Relaxed structures: P63/mmc Ti3SiC2(0001) on Fm-3m Cu(100)

5 cells of Ti3SiC2(0001) on 6 of Cu(100), with [1-100] along [011]; the film is strained by −1.2% and −5.0% in the plane and +2.0% along its normal. The learned potential PET-MAD placed the film on the substrate, for up to three pairs of terminations. DFT then relaxed up to 6 Å on each side of the interface, with the rest of the substrate held and the rest of the film rigid, and the same atoms of each slab alone.

The interface (20 C, 42 Cu, 10 Si and 30 Ti atoms), relaxed in r2SCAN+rVV10:
102
Lattice="-5.0479 0 0 -2.5239 -7.5718 0 0 0 43.2" pbc="T T F"
Cu -5.048 -5.049 7.262
Cu -2.524 -5.049 7.262
Cu -5.048 -2.525 7.262
Cu -2.524 -2.525 7.262
Cu -5.048 -0.001 7.262
Cu -2.524 -0.001 7.262
Cu -6.311 -6.311 8.98
Cu -3.787 -6.311 8.98
Cu -3.787 -3.787 8.98
Cu -1.263 -3.787 8.98
Cu -3.787 -1.263 8.98
Cu -1.263 -1.263 8.98
Cu -5.047 -7.571 10.758
Cu -2.523 -7.571 10.758
Cu -5.047 -5.047 10.758
Cu -2.523 -5.047 10.758
Cu -5.047 -2.523 10.758
Cu -2.523 -2.523 10.758
Cu -6.31 -6.31 12.511
Cu -3.786 -6.31 12.511
Cu -3.786 -3.786 12.511
Cu -1.262 -3.786 12.511
Cu -3.786 -1.262 12.511
Cu -1.262 -1.262 12.511
Cu -2.532 -7.57 14.282
Cu -5.041 -5.051 14.288
Cu -2.527 -5.046 14.284
Cu -5.05 -2.524 14.284
Cu -2.518 -2.523 14.288
Cu -2.513 -0.002 14.291
Cu -6.315 -6.311 16.029
Cu -6.305 -3.789 16.049
Cu -3.791 -1.261 16.029
Cu -3.773 -6.308 16.08
Cu -3.782 -3.784 16.052
Cu -1.25 -1.264 16.079
Cu -5.076 -7.57 17.819
Cu -5.064 -5.083 17.823
Cu -2.497 -5.011 17.846
Cu -5.026 -2.562 17.842
Cu -2.538 -2.487 17.824
Cu -5.001 -0.002 17.861
Ti -6.374 -6.113 20.009
Ti -3.849 -4.542 20.03
Ti -1.324 -3.103 20.025
Ti -3.851 -1.524 20.011
Ti -1.323 -0.039 20.045
C -3.023 -6.085 21.12
C -5.544 -4.587 21.136
C -3.02 -3.051 21.133
C -5.547 -1.556 21.122
C -3.02 -0.033 21.144
Ti -4.706 -6.089 22.443
Ti -2.183 -4.579 22.445
Ti -4.707 -3.06 22.444
Ti -2.182 -1.551 22.443
Ti -4.707 -0.033 22.446
C -6.394 -6.092 23.728
C -3.869 -4.577 23.73
C -1.346 -3.063 23.73
C -3.87 -1.549 23.728
C -1.345 -0.034 23.732
Ti -3.038 -6.094 24.861
Ti -5.562 -4.579 24.861
Ti -3.038 -3.065 24.861
Ti -5.562 -1.551 24.861
Ti -3.038 -0.036 24.861
Si -4.738 -6.091 26.92
Si -2.214 -4.577 26.92
Si -4.738 -3.063 26.92
Si -2.214 -1.548 26.92
Si -4.738 -0.034 26.92
Ti -3.037 -6.091 28.979
Ti -5.561 -4.577 28.979
Ti -3.037 -3.063 28.979
Ti -5.561 -1.548 28.979
Ti -3.037 -0.034 28.979
C -6.394 -6.093 30.119
C -3.87 -4.578 30.119
C -1.346 -3.064 30.119
C -3.87 -1.55 30.119
C -1.346 -0.035 30.119
Ti -4.706 -6.092 31.422
Ti -2.182 -4.578 31.422
Ti -4.706 -3.064 31.422
Ti -2.182 -1.549 31.422
Ti -4.706 -0.035 31.422
C -3.017 -6.094 32.721
C -5.541 -4.579 32.721
C -3.017 -3.065 32.721
C -5.541 -1.551 32.721
C -3.017 -0.036 32.721
Ti -6.373 -6.093 33.87
Ti -3.849 -4.578 33.87
Ti -1.326 -3.064 33.87
Ti -3.849 -1.55 33.87
Ti -1.326 -0.035 33.87
Si -4.667 -6.093 35.995
Si -2.143 -4.579 35.995
Si -4.667 -3.064 35.995
Si -2.143 -1.55 35.995
Si -4.667 -0.036 35.995

The strained slab of P63/mmc Ti3SiC2(0001) alone (20 C, 10 Si and 30 Ti atoms), relaxed in r2SCAN+rVV10:
60
Lattice="-5.0479 0 0 -2.5239 -7.5718 0 0 0 30.24" pbc="T T F"
Ti -6.37 -6.09 7.161
Ti -3.846 -4.575 7.161
Ti -1.323 -3.061 7.161
Ti -3.846 -1.547 7.161
Ti -1.323 -0.032 7.161
C -3.013 -6.09 8.242
C -5.537 -4.575 8.242
C -3.013 -3.061 8.242
C -5.537 -1.547 8.242
C -3.013 -0.032 8.242
Ti -4.698 -6.091 9.573
Ti -2.174 -4.577 9.573
Ti -4.698 -3.062 9.573
Ti -2.174 -1.548 9.573
Ti -4.698 -0.033 9.573
C -6.387 -6.091 10.858
C -3.863 -4.576 10.858
C -1.339 -3.062 10.858
C -3.863 -1.548 10.858
C -1.339 -0.033 10.858
Ti -3.031 -6.092 11.988
Ti -5.555 -4.578 11.988
Ti -3.031 -3.063 11.988
Ti -5.556 -1.549 11.988
Ti -3.031 -0.035 11.988
Si -4.732 -6.09 14.046
Si -2.208 -4.575 14.046
Si -4.732 -3.061 14.046
Si -2.208 -1.547 14.046
Si -4.732 -0.032 14.046
Ti -3.03 -6.09 16.106
Ti -5.554 -4.576 16.106
Ti -3.03 -3.061 16.106
Ti -5.554 -1.547 16.106
Ti -3.03 -0.033 16.106
C -6.387 -6.091 17.245
C -3.863 -4.577 17.245
C -1.339 -3.062 17.245
C -3.863 -1.548 17.245
C -1.339 -0.033 17.245
Ti -4.699 -6.091 18.549
Ti -2.175 -4.576 18.549
Ti -4.699 -3.062 18.549
Ti -2.175 -1.548 18.549
Ti -4.699 -0.033 18.549
C -3.011 -6.092 19.848
C -5.535 -4.578 19.848
C -3.011 -3.063 19.848
C -5.535 -1.549 19.848
C -3.011 -0.035 19.848
Ti -6.367 -6.091 20.996
Ti -3.843 -4.577 20.996
Ti -1.319 -3.062 20.996
Ti -3.843 -1.548 20.996
Ti -1.319 -0.034 20.996
Si -4.66 -6.092 23.121
Si -2.136 -4.577 23.121
Si -4.66 -3.063 23.121
Si -2.136 -1.549 23.121
Si -4.66 -0.034 23.121

The interface (20 C, 42 Cu, 10 Si and 30 Ti atoms), relaxed in r2SCAN+rVV10:
102
Lattice="-5.0479 0 0 -2.5239 -7.5718 0 0 0 43.2" pbc="T T F"
Cu -5.048 -5.049 7.454
Cu -2.524 -5.049 7.454
Cu -5.048 -2.525 7.454
Cu -2.524 -2.525 7.454
Cu -5.048 -0.001 7.454
Cu -2.524 -0.001 7.454
Cu -6.311 -6.311 9.172
Cu -3.787 -6.311 9.172
Cu -3.787 -3.787 9.172
Cu -1.263 -3.787 9.172
Cu -3.787 -1.263 9.172
Cu -1.263 -1.263 9.172
Cu -5.047 -7.571 10.95
Cu -2.523 -7.571 10.95
Cu -5.047 -5.047 10.95
Cu -2.523 -5.047 10.95
Cu -5.047 -2.523 10.95
Cu -2.523 -2.523 10.95
Cu -6.31 -6.31 12.704
Cu -3.786 -6.31 12.704
Cu -3.786 -3.786 12.704
Cu -1.262 -3.786 12.704
Cu -3.786 -1.262 12.704
Cu -1.262 -1.262 12.704
Cu -2.519 -5.059 14.486
Cu -5.043 -5.048 14.476
Cu -5.047 -2.514 14.485
Cu -2.518 -2.529 14.474
Cu -2.53 -0.004 14.481
Cu -0.005 0 14.498
Cu -6.282 -3.809 16.248
Cu -3.758 -3.769 16.247
Cu -6.3 -6.316 16.28
Cu -3.817 -6.297 16.254
Cu -3.778 -1.264 16.28
Cu -1.295 -1.282 16.255
Cu -0.086 -0.005 17.952
Cu -2.491 -5.076 18.101
Cu -5.005 -5.034 18.068
Cu -2.477 -2.55 18.079
Cu -5.011 -2.506 18.099
Cu -2.586 -0.008 18.232
Si -6.279 -4.009 19.84
Si -3.76 -3.583 19.839
Si -3.857 -6.191 19.854
Si -1.319 -1.391 19.859
Si -4.184 -0.014 20.008
Ti -2.306 0 21.92
Ti -2.294 -6.029 21.976
Ti -4.82 -4.571 21.967
Ti -2.294 -2.996 21.965
Ti -4.819 -1.538 21.986
C -3.125 -7.569 23.082
C -5.652 -6.066 23.091
C -3.126 -4.532 23.098
C -5.651 -3.036 23.099
C -3.128 -1.504 23.095
Ti -6.487 -7.569 24.387
Ti -3.964 -6.061 24.389
Ti -6.488 -4.541 24.395
Ti -3.963 -3.029 24.396
Ti -1.441 -1.507 24.392
C -4.801 -7.57 25.684
C -2.277 -6.056 25.684
C -4.801 -4.541 25.684
C -2.277 -3.027 25.684
C -4.801 -1.512 25.684
Ti -3.11 -7.57 26.823
Ti -5.634 -6.055 26.823
Ti -3.11 -4.541 26.823
Ti -5.634 -3.027 26.823
Ti -3.11 -1.512 26.823
Si -3.928 -6.057 28.882
Si -6.452 -4.542 28.882
Si -3.928 -3.028 28.882
Si -1.404 -1.514 28.882
Si -3.928 0.001 28.882
Ti -3.109 -7.57 30.942
Ti -5.633 -6.055 30.942
Ti -3.109 -4.541 30.942
Ti -5.633 -3.027 30.942
Ti -3.109 -1.512 30.942
C -4.802 -7.571 32.075
C -2.278 -6.056 32.075
C -4.802 -4.542 32.075
C -2.278 -3.028 32.075
C -4.802 -1.513 32.075
Ti -6.492 -7.569 33.37
Ti -3.968 -6.055 33.37
Ti -6.492 -4.541 33.37
Ti -3.968 -3.026 33.37
Ti -1.444 -1.512 33.37
C -5.657 -6.058 34.704
C -3.134 -4.544 34.704
C -5.657 -3.03 34.704
C -3.134 -1.515 34.704
C -0.61 -0.001 34.704
Ti -2.304 -6.057 35.811
Ti -4.828 -4.543 35.811
Ti -2.304 -3.028 35.811
Ti -4.828 -1.514 35.811
Ti -2.304 0 35.811

The strained slab of P63/mmc Ti3SiC2(0001) alone (20 C, 10 Si and 30 Ti atoms), relaxed in r2SCAN+rVV10:
60
Lattice="-5.0479 0 0 -2.5239 -7.5718 0 0 0 30.24" pbc="T T F"
Si -3.599 -4.055 6.992
Si -6.114 -3.551 7.001
Si -3.777 -6.331 7.287
Si -1.246 -1.269 7.285
Si -4.229 -0.019 7.4
Ti -4.811 -4.574 9.346
Ti -2.283 -3.026 9.344
Ti -2.305 -0.015 9.337
Ti -2.294 -6.069 9.406
Ti -4.819 -1.529 9.409
C -5.646 -6.073 10.49
C -3.134 -4.543 10.487
C -5.657 -3.053 10.487
C -3.123 -1.526 10.49
C -0.597 -0.012 10.513
Ti -3.966 -6.073 11.796
Ti -6.487 -4.553 11.792
Ti -3.961 -3.043 11.789
Ti -1.442 -1.525 11.797
Ti -3.958 -0.013 11.799
C -2.275 -6.07 13.085
C -4.799 -4.556 13.085
C -2.275 -3.042 13.085
C -4.799 -1.527 13.085
C -2.275 -0.013 13.085
Ti -5.632 -6.07 14.223
Ti -3.108 -4.556 14.223
Ti -5.632 -3.041 14.223
Ti -3.108 -1.527 14.223
Ti -0.584 -0.013 14.223
Si -3.926 -6.071 16.283
Si -6.45 -4.557 16.283
Si -3.926 -3.043 16.283
Si -1.402 -1.528 16.283
Si -3.926 -0.014 16.283
Ti -5.631 -6.07 18.342
Ti -3.107 -4.556 18.342
Ti -5.631 -3.041 18.342
Ti -3.107 -1.527 18.342
Ti -0.583 -0.013 18.342
C -2.276 -6.071 19.475
C -4.8 -4.557 19.475
C -2.276 -3.042 19.475
C -4.8 -1.528 19.475
C -2.276 -0.014 19.475
Ti -3.966 -6.07 20.771
Ti -6.49 -4.555 20.771
Ti -3.966 -3.041 20.771
Ti -1.442 -1.527 20.771
Ti -3.966 -0.012 20.771
C -5.655 -6.073 22.104
C -3.132 -4.559 22.104
C -5.655 -3.044 22.104
C -3.132 -1.53 22.104
C -0.608 -0.016 22.104
Ti -2.303 -6.072 23.211
Ti -4.826 -4.558 23.211
Ti -2.303 -3.043 23.211
Ti -4.826 -1.529 23.211
Ti -2.302 -0.014 23.211
